Relaxed structures: P63/mmc PtSb(10-10) on F-43m ZnSe(110)

1 cell of PtSb(10-10) on 1 of ZnSe(110), with [1-210] along [1-10]; the film is strained by +2.2% and −4.0% in the plane and +1.2% along its normal. The learned potential PET-MAD placed the film on the substrate, for up to three pairs of terminations. DFT then relaxed up to 6 Å on each side of the interface, with the rest of the substrate held and the rest of the film rigid, and the same atoms of each slab alone.

The interface (8 Pt, 8 Sb, 10 Se and 10 Zn atoms), relaxed in r2SCAN+rVV10:
36
Lattice="3.9914 0 0 0 5.6447 0 0 0 48" pbc="T T F"
Se 3.988 4.357 7.39
Zn 1.991 3.236 8.023
Zn 0.001 5.633 9.459
Se 1.995 1.408 9.56
Se 0.001 4.252 11.515
Zn 1.997 2.833 11.559
Zn 0 0 13.529
Se 1.996 1.411 13.529
Zn 1.996 2.822 15.524
Se 0 4.234 15.524
Zn 0 0 17.52
Se 1.996 1.411 17.52
Zn 1.996 2.822 19.516
Se 0 4.234 19.516
Zn 0.001 0.028 21.479
Se 1.997 1.435 21.533
Se 0.001 4.243 23.448
Zn 1.997 2.817 23.577
Zn 3.99 0.132 25.32
Se 1.995 1.504 25.645
Sb 3.989 4.078 27.47
Pt 1.993 2.522 28.507
Pt 1.993 5.313 28.812
Sb 3.989 1.163 29.751
Sb 1.994 3.819 31.017
Pt 3.989 2.415 32.191
Pt 3.99 5.262 32.202
Sb 1.994 1.001 33.453
Sb 3.989 3.823 34.591
Pt 1.992 2.417 35.832
Pt 1.994 5.23 35.835
Sb 3.989 1 37.046
Sb 1.993 3.821 38.256
Pt 3.987 2.389 39.362
Pt 3.984 5.25 39.361
Sb 1.995 1 40.645

The strained slab of P63/mmc PtSb(10-10) alone (8 Pt and 8 Sb atoms), relaxed in r2SCAN+rVV10:
16
Lattice="3.9914 0 0 0 5.6447 0 0 0 26.88" pbc="T T F"
Sb 3.988 3.824 6.844
Pt 1.992 2.431 8.092
Pt 1.993 5.216 8.092
Sb 3.988 1.001 9.163
Sb 1.993 3.824 10.438
Pt 3.988 2.399 11.608
Pt 3.989 5.249 11.61
Sb 1.993 1.002 12.87
Sb 3.989 3.824 14.008
Pt 1.991 2.418 15.25
Pt 1.993 5.231 15.253
Sb 3.988 1 16.463
Sb 1.992 3.821 17.674
Pt 3.986 2.39 18.78
Pt 3.983 5.251 18.779
Sb 1.994 1.001 20.063
